Relaxed structures from a DFT study of Pb on Si's site at the Lomer edge dislocation in Si (Fd-3m)

They can include metastable forms and reference structures, such as a clean host or a free molecule. Learned potentials proposed many of the starting structures, and made any amorphous part.

The defect in the dipole's cell (PbSi559, charge -2), relaxed in r2SCAN:
560
Lattice="19.118 -19.3038 -1.9265 19.1181 19.3038 1.9234 0 0 15.3992" pbc="T T T"
Si 19.201 -17.25 0.001
Si 21.217 -15.868 0
Si 17.397 -15.835 0.003
Si 15.894 -11.679 0.001
Si 19.63 -11.737 0
Si 23.462 -11.745 0.005
Si 12.127 -11.552 0
Si 25.439 -10.387 0.012
Si 10.193 -10.289 0
Si 14.051 -10.29 0
Si 17.783 -10.318 0.001
Si 21.553 -10.346 0
Si 8.275 -6.468 0
Si 12.12 -6.468 0
Si 15.833 -6.304 0
Si 19.538 -6.194 -0.001
Si 23.396 -6.169 -0.002
Si 27.345 -6.033 -0.005
Si 31.271 -6.03 -0.004
Si 10.197 -5.236 0
Si 6.492 -5.018 -0.001
Si 13.903 -5.018 0
Si 17.588 -4.811 -0.001
Si 21.401 -4.801 -0.002
Si 25.287 -4.738 0
Si 33.335 -4.739 0.003
Si 29.308 -4.55 0.031
Si 9.011 -1.24 -0.001
Si 11.394 -1.238 0
Si 5.415 -0.762 0.001
Si 14.989 -0.761 -0.001
Si 1.544 -0.707 0.001
Si 18.848 -0.711 -0.001
Si 22.71 -0.675 -0.001
Si 35.907 -0.666 0
Si 26.624 -0.518 0.019
Si 31.989 -0.513 0.02
Si 18.849 -18.594 1.925
Si 17.586 -14.478 1.926
Si 21.394 -14.499 1.927
Si 19.536 -13.103 1.925
Si 23.394 -13.142 1.929
Si 15.826 -12.992 1.926
Si 10.196 -9.007 1.925
Si 14.053 -9.005 1.925
Si 17.787 -8.981 1.925
Si 21.555 -8.954 1.924
Si 25.449 -8.933 1.923
Si 29.31 -8.923 1.922
Si 8.262 -7.744 1.925
Si 12.128 -7.743 1.925
Si 15.897 -7.618 1.925
Si 19.634 -7.561 1.924
Si 23.474 -7.569 1.924
Si 27.378 -7.48 1.921
Si 10.199 -3.99 1.925
Si 6.588 -3.717 1.924
Si 13.814 -3.715 1.925
Si 17.398 -3.456 1.924
Si 21.216 -3.432 1.923
Si 25.158 -3.339 1.924
Si 33.461 -3.34 1.927
Si 29.306 -3.106 1.946
Si 8.511 -2.474 1.924
Si 11.888 -2.475 1.925
Si 4.989 -2.096 1.925
Si 15.415 -2.096 1.924
Si 19.209 -2.052 1.924
Si 23.062 -2.024 1.923
Si 35.568 -2.02 1.924
Si 27.05 -1.888 1.927
Si 31.568 -1.888 1.926
Si 7.944 1.897 1.926
Si 12.451 1.897 1.926
Si 3.942 2.023 1.927
Si 16.442 2.029 1.925
Si 20.293 2.058 1.924
Si 24.079 2.114 1.93
Si 34.531 2.112 1.931
Si 27.619 2.485 1.924
Si 30.996 2.485 1.926
Si 10.2 3.111 1.926
Si 6.048 3.343 1.926
Si 14.346 3.346 1.927
Si 18.287 3.437 1.926
Si 22.099 3.469 1.927
Si 25.692 3.723 1.923
Si 32.922 3.725 1.926
Si 29.308 4 1.926
Si 8.257 7.48 1.928
Si 12.129 7.48 1.928
Si 16.041 7.56 1.933
Si 19.874 7.567 1.924
Si 23.611 7.625 1.923
Si 27.379 7.751 1.923
Si 10.195 8.925 1.928
Si 14.068 8.916 1.939
Si 17.953 8.957 1.927
Si 21.722 8.986 1.923
Si 25.454 9.013 1.923
Si 23.682 12.998 1.922
Si 16.109 13.137 1.926
Si 19.976 13.111 1.924
Si 18.111 14.499 1.925
Si 21.928 14.49 1.924
Si 21.213 -15.871 3.849
Si 17.396 -15.836 3.847
Si 23.472 -11.733 3.849
Si 25.452 -10.366 3.85
Si 21.556 -10.344 3.849
Si 8.275 -6.469 3.849
Si 12.119 -6.468 3.85
Si 19.539 -6.194 3.849
Si 23.399 -6.168 3.848
Si 27.347 -6.038 3.849
Si 31.27 -6.037 3.85
Si 10.197 -5.236 3.85
Si 6.492 -5.019 3.849
Si 13.903 -5.018 3.85
Si 17.588 -4.811 3.849
Si 21.401 -4.801 3.848
Si 25.29 -4.738 3.848
Si 33.333 -4.74 3.85
Si 29.31 -4.571 3.85
Si 9.01 -1.241 3.849
Si 11.393 -1.238 3.85
Si 14.989 -0.763 3.849
Si 18.85 -0.712 3.849
Si 22.712 -0.675 3.848
Si 35.904 -0.667 3.848
Si 26.648 -0.541 3.848
Si 31.963 -0.537 3.848
Si 12.853 0.55 3.85
Si 16.791 0.68 3.85
Si 20.654 0.716 3.849
Si 24.51 0.774 3.849
Si 34.101 0.771 3.848
Si 28.113 1.244 3.847
Si 30.498 1.247 3.848
Si 21.913 4.825 3.85
Si 25.604 5.026 3.848
Si 33.015 5.027 3.85
Si 29.309 5.248 3.849
Si 23.673 6.311 3.848
Si 27.386 6.477 3.848
Si 31.232 6.478 3.849
Si 21.722 10.324 3.848
Si 25.456 10.298 3.848
Si 19.876 11.743 3.849
Si 23.612 11.685 3.847
Si 12.129 11.825 3.848
Si 22.119 15.847 3.849
Si 20.309 17.252 3.849
Si 19.199 -17.252 3.85
Si 15.895 -11.678 3.851
Si 19.631 -11.736 3.851
Si 12.127 -11.551 3.85
Si 10.193 -10.288 3.85
Si 14.051 -10.29 3.85
Si 17.785 -10.317 3.851
Si 15.833 -6.304 3.85
Si 5.414 -0.763 3.85
Si 1.542 -0.708 3.851
Si 7.55 0.546 3.85
Si 3.605 0.669 3.851
Si 10.196 4.574 3.852
Si 6.173 4.741 3.852
Si 14.216 4.743 3.852
Si 18.107 4.804 3.852
Si 8.236 6.037 3.853
Si 12.157 6.038 3.853
Si 16.112 6.165 3.856
Si 19.965 6.203 3.85
Si 17.951 10.35 3.85
Si 14.053 10.37 3.851
Si 16.033 11.735 3.851
Si 18.292 15.869 3.85
Si 18.85 -18.595 5.776
Si 17.581 -14.484 5.775
Si 21.393 -14.5 5.772
Si 19.532 -13.106 5.774
Si 23.393 -13.142 5.769
Si 15.826 -12.992 5.775
Si 10.195 -9.008 5.775
Si 14.053 -9.005 5.775
Si 17.786 -8.981 5.776
Si 21.555 -8.954 5.774
Si 25.449 -8.933 5.775
Si 29.31 -8.923 5.776
Si 8.262 -7.744 5.775
Si 12.128 -7.743 5.775
Si 15.897 -7.618 5.776
Si 19.633 -7.561 5.774
Si 23.474 -7.569 5.773
Si 27.378 -7.48 5.778
Si 10.199 -3.99 5.775
Si 6.587 -3.717 5.774
Si 13.813 -3.716 5.774
Si 17.398 -3.456 5.774
Si 21.216 -3.432 5.772
Si 25.158 -3.339 5.771
Si 33.46 -3.34 5.774
Si 29.305 -3.106 5.753
Si 8.511 -2.474 5.774
Si 11.888 -2.475 5.774
Si 4.988 -2.096 5.775
Si 15.415 -2.096 5.774
Si 19.209 -2.053 5.774
Si 23.061 -2.024 5.773
Si 35.567 -2.02 5.773
Si 27.05 -1.888 5.771
Si 31.567 -1.887 5.771
Si 7.944 1.896 5.775
Si 12.452 1.897 5.775
Si 3.941 2.022 5.775
Si 16.442 2.028 5.774
Si 20.295 2.056 5.774
Si 24.079 2.113 5.768
Si 34.53 2.111 5.766
Si 27.619 2.484 5.77
Si 30.995 2.485 5.771
Si 10.201 3.11 5.775
Si 6.048 3.342 5.775
Si 14.346 3.345 5.776
Si 18.29 3.434 5.775
Si 22.1 3.468 5.772
Si 25.692 3.722 5.772
Si 32.921 3.724 5.773
Si 29.307 4 5.771
Si 8.259 7.486 5.776
Si 12.127 7.485 5.776
Si 16.032 7.571 5.776
Si 19.872 7.568 5.775
Si 23.609 7.625 5.772
Si 27.378 7.752 5.773
Si 10.195 8.931 5.776
Si 14.055 8.936 5.776
Si 17.95 8.959 5.775
Si 21.72 8.987 5.773
Si 25.453 9.013 5.773
Si 23.682 12.998 5.772
Si 16.107 13.137 5.776
Si 19.975 13.111 5.774
Si 18.11 14.498 5.775
Si 21.927 14.49 5.774
Si 19.199 -17.25 7.7
Si 21.215 -15.868 7.699
Si 17.392 -15.84 7.7
Si 15.893 -11.68 7.7
Si 19.629 -11.739 7.699
Si 23.462 -11.745 7.692
Si 12.126 -11.554 7.7
Si 25.439 -10.387 7.687
Si 10.193 -10.29 7.699
Si 14.05 -10.291 7.7
Si 17.783 -10.318 7.7
Si 21.552 -10.347 7.697
Si 8.275 -6.468 7.7
Si 12.12 -6.468 7.7
Si 15.833 -6.304 7.7
Si 19.538 -6.194 7.699
Si 23.396 -6.169 7.698
Si 27.346 -6.032 7.702
Si 31.271 -6.031 7.703
Si 10.197 -5.236 7.7
Si 6.492 -5.018 7.699
Si 13.903 -5.018 7.7
Si 17.588 -4.811 7.699
Si 21.401 -4.801 7.698
Si 25.287 -4.738 7.695
Si 33.335 -4.74 7.698
Si 29.309 -4.551 7.669
Si 9.011 -1.24 7.698
Si 11.394 -1.239 7.699
Si 5.415 -0.762 7.7
Si 14.989 -0.762 7.698
Si 1.543 -0.707 7.7
Si 18.848 -0.711 7.699
Si 22.71 -0.675 7.697
Si 35.906 -0.667 7.698
Si 26.623 -0.518 7.678
Si 31.988 -0.513 7.678
Si 7.551 0.547 7.7
Si 12.853 0.551 7.7
Si 3.607 0.669 7.7
Si 16.791 0.681 7.699
Si 20.653 0.717 7.7
Si 24.498 0.785 7.689
Si 34.112 0.784 7.688
Si 28.113 1.247 7.694
Si 30.499 1.251 7.696
Si 10.196 4.574 7.699
Si 6.172 4.741 7.699
Si 14.216 4.743 7.699
Si 18.108 4.803 7.697
Si 21.916 4.82 7.699
Si 25.603 5.025 7.696
Si 33.016 5.026 7.698
Si 29.31 5.244 7.697
Si 8.236 6.036 7.699
Si 12.157 6.039 7.699
Si 16.112 6.165 7.696
Si 19.967 6.2 7.698
Si 23.673 6.311 7.697
Si 27.387 6.475 7.697
Si 31.232 6.476 7.698
Si 17.952 10.35 7.7
Si 21.723 10.323 7.698
Si 25.456 10.298 7.698
Si 14.054 10.37 7.702
Si 16.034 11.736 7.701
Si 19.877 11.743 7.699
Si 23.612 11.685 7.698
Si 12.13 11.824 7.704
Si 22.119 15.847 7.698
Si 18.291 15.869 7.7
Si 20.309 17.252 7.699
Si 29.304 -2.94 9.451
Si 18.847 -18.594 9.625
Si 17.582 -14.484 9.625
Si 21.395 -14.498 9.624
Si 19.533 -13.106 9.624
Si 23.395 -13.139 9.623
Si 15.826 -12.993 9.626
Si 10.195 -9.009 9.624
Si 14.052 -9.006 9.624
Si 17.784 -8.982 9.624
Si 21.55 -8.956 9.622
Si 25.428 -8.961 9.606
Si 29.308 -8.932 9.626
Si 8.263 -7.745 9.624
Si 12.127 -7.744 9.624
Si 15.895 -7.619 9.625
Si 19.629 -7.562 9.623
Si 23.468 -7.572 9.622
Si 27.345 -7.523 9.601
Si 10.199 -3.99 9.625
Si 6.588 -3.716 9.623
Si 13.813 -3.715 9.625
Si 17.397 -3.455 9.623
Si 21.215 -3.43 9.622
Si 25.163 -3.34 9.618
Si 33.453 -3.342 9.622
Si 8.511 -2.473 9.623
Si 11.888 -2.474 9.624
Si 4.989 -2.095 9.625
Si 15.415 -2.095 9.623
Si 19.209 -2.051 9.624
Si 23.065 -2.024 9.622
Si 35.563 -2.021 9.623
Si 27.036 -1.851 9.593
Si 31.58 -1.851 9.591
Si 7.944 1.897 9.625
Si 12.451 1.897 9.624
Si 3.941 2.023 9.625
Si 16.442 2.029 9.624
Si 20.294 2.057 9.624
Si 24.084 2.108 9.623
Si 34.524 2.106 9.623
Si 27.618 2.484 9.619
Si 30.997 2.484 9.621
Si 10.2 3.111 9.625
Si 6.047 3.343 9.624
Si 14.346 3.345 9.625
Si 18.288 3.437 9.625
Si 22.103 3.465 9.624
Si 25.692 3.722 9.621
Si 32.922 3.725 9.623
Si 29.307 3.998 9.621
Si 8.256 7.48 9.623
Si 12.129 7.48 9.624
Si 16.04 7.56 9.619
Si 19.875 7.566 9.623
Si 23.611 7.624 9.622
Si 27.379 7.75 9.623
Si 10.195 8.925 9.625
Si 14.068 8.917 9.615
Si 17.953 8.957 9.623
Si 21.722 8.986 9.622
Si 25.455 9.012 9.622
Si 23.682 12.998 9.622
Si 16.11 13.137 9.625
Si 19.976 13.111 9.624
Si 18.111 14.499 9.624
Si 21.928 14.491 9.623
Si 19.199 -17.25 11.55
Si 21.215 -15.868 11.549
Si 17.392 -15.84 11.549
Si 19.63 -11.738 11.549
Si 23.468 -11.738 11.548
Si 12.126 -11.553 11.55
Si 25.447 -10.375 11.549
Si 10.193 -10.289 11.549
Si 14.05 -10.291 11.549
Si 17.783 -10.318 11.55
Si 21.554 -10.346 11.548
Si 8.277 -6.47 11.549
Si 12.117 -6.469 11.549
Si 15.825 -6.305 11.55
Si 19.52 -6.195 11.548
Si 23.358 -6.17 11.548
Si 27.173 -6.17 11.549
Si 10.197 -5.236 11.55
Si 6.497 -5.018 11.548
Si 13.898 -5.018 11.549
Si 17.577 -4.811 11.548
Si 21.375 -4.8 11.548
Si 25.237 -4.745 11.547
Pb 29.308 -4.559 11.55
Si 9.01 -1.24 11.548
Si 11.393 -1.238 11.549
Si 14.99 -0.762 11.548
Si 18.851 -0.711 11.549
Si 22.717 -0.676 11.548
Si 35.9 -0.667 11.548
Si 26.653 -0.534 11.548
Si 31.955 -0.532 11.547
Si 7.55 0.547 11.55
Si 12.853 0.551 11.549
Si 16.792 0.681 11.549
Si 20.657 0.716 11.549
Si 24.513 0.776 11.549
Si 34.096 0.77 11.548
Si 28.113 1.252 11.546
Si 30.496 1.255 11.548
Si 10.196 4.574 11.55
Si 6.172 4.741 11.55
Si 14.216 4.742 11.55
Si 18.107 4.805 11.549
Si 21.916 4.82 11.549
Si 25.604 5.023 11.547
Si 33.015 5.025 11.549
Si 29.309 5.242 11.548
Si 8.235 6.035 11.55
Si 16.111 6.168 11.55
Si 19.967 6.2 11.549
Si 23.674 6.31 11.547
Si 27.387 6.474 11.547
Si 31.231 6.475 11.548
Si 14.073 10.342 11.534
Si 17.956 10.347 11.549
Si 21.725 10.322 11.547
Si 25.457 10.296 11.547
Si 16.039 11.732 11.548
Si 19.88 11.742 11.548
Si 23.614 11.684 11.547
Si 12.158 11.78 11.528
Si 22.12 15.848 11.548
Si 18.292 15.871 11.549
Si 20.309 17.253 11.548
Si 15.894 -11.679 11.55
Si 31.441 -6.169 11.551
Si 33.384 -4.749 11.551
Si 5.413 -0.762 11.55
Si 1.54 -0.707 11.55
Si 3.604 0.67 11.55
Si 12.159 6.037 11.55
Si 18.851 -18.594 13.475
Si 17.582 -14.484 13.474
Si 21.395 -14.498 13.474
Si 19.533 -13.106 13.474
Si 23.395 -13.139 13.474
Si 15.826 -12.992 13.475
Si 10.195 -9.008 13.474
Si 14.052 -9.006 13.474
Si 17.783 -8.982 13.475
Si 21.55 -8.956 13.474
Si 25.428 -8.962 13.492
Si 29.31 -8.932 13.473
Si 8.263 -7.744 13.474
Si 12.127 -7.744 13.475
Si 15.895 -7.618 13.475
Si 19.629 -7.562 13.474
Si 23.467 -7.572 13.474
Si 27.346 -7.524 13.498
Si 10.199 -3.989 13.475
Si 6.587 -3.716 13.474
Si 13.813 -3.715 13.474
Si 17.397 -3.455 13.474
Si 21.215 -3.43 13.473
Si 25.163 -3.339 13.476
Si 33.453 -3.341 13.479
Si 8.511 -2.473 13.474
Si 11.888 -2.474 13.474
Si 4.989 -2.095 13.475
Si 15.415 -2.095 13.474
Si 19.209 -2.052 13.474
Si 23.065 -2.024 13.474
Si 35.564 -2.02 13.473
Si 27.036 -1.851 13.503
Si 31.581 -1.85 13.506
Si 7.944 1.897 13.475
Si 12.452 1.898 13.475
Si 3.94 2.023 13.475
Si 16.442 2.029 13.474
Si 20.294 2.057 13.473
Si 24.084 2.108 13.474
Si 34.523 2.105 13.473
Si 27.618 2.483 13.474
Si 30.995 2.483 13.475
Si 10.201 3.112 13.475
Si 6.047 3.343 13.475
Si 14.347 3.346 13.476
Si 18.289 3.437 13.474
Si 22.103 3.465 13.474
Si 25.691 3.722 13.473
Si 32.921 3.723 13.475
Si 29.307 3.998 13.475
Si 8.256 7.48 13.475
Si 12.129 7.479 13.476
Si 16.035 7.566 13.476
Si 19.874 7.567 13.474
Si 23.61 7.624 13.472
Si 27.379 7.75 13.472
Si 10.194 8.921 13.476
Si 14.06 8.926 13.476
Si 17.952 8.958 13.475
Si 21.721 8.986 13.472
Si 25.454 9.012 13.472
Si 23.689 12.998 13.472
Si 16.148 13.135 13.475
Si 19.993 13.109 13.474
Si 18.136 14.498 13.474
Si 21.939 14.491 13.473
Si 29.305 -2.94 13.647
Si 7.551 0.547 15.4
Si 12.853 0.552 15.4
Si 3.607 0.67 15.401
Si 16.79 0.682 15.4
Si 20.653 0.717 15.399
Si 24.498 0.784 15.409
Si 34.113 0.784 15.408
Si 28.113 1.248 15.4
Si 30.499 1.25 15.402
Si 10.196 4.574 15.4
Si 6.172 4.74 15.4
Si 14.216 4.743 15.401
Si 18.106 4.805 15.399
Si 21.916 4.821 15.399
Si 25.603 5.025 15.398
Si 33.016 5.026 15.399
Si 29.31 5.244 15.399
Si 8.235 6.035 15.401
Si 12.158 6.038 15.402
Si 16.11 6.167 15.402
Si 19.967 6.201 15.399
Si 23.673 6.311 15.397
Si 27.387 6.475 15.398
Si 31.232 6.476 15.399
Si 14.075 10.341 15.419
Si 17.957 10.348 15.401
Si 21.726 10.322 15.398
Si 25.457 10.297 15.397
Si 16.041 11.732 15.402
Si 19.881 11.742 15.399
Si 23.614 11.685 15.397
Si 12.161 11.779 15.426
Si 22.12 15.848 15.399
Si 18.292 15.871 15.4
Si 20.309 17.254 15.399
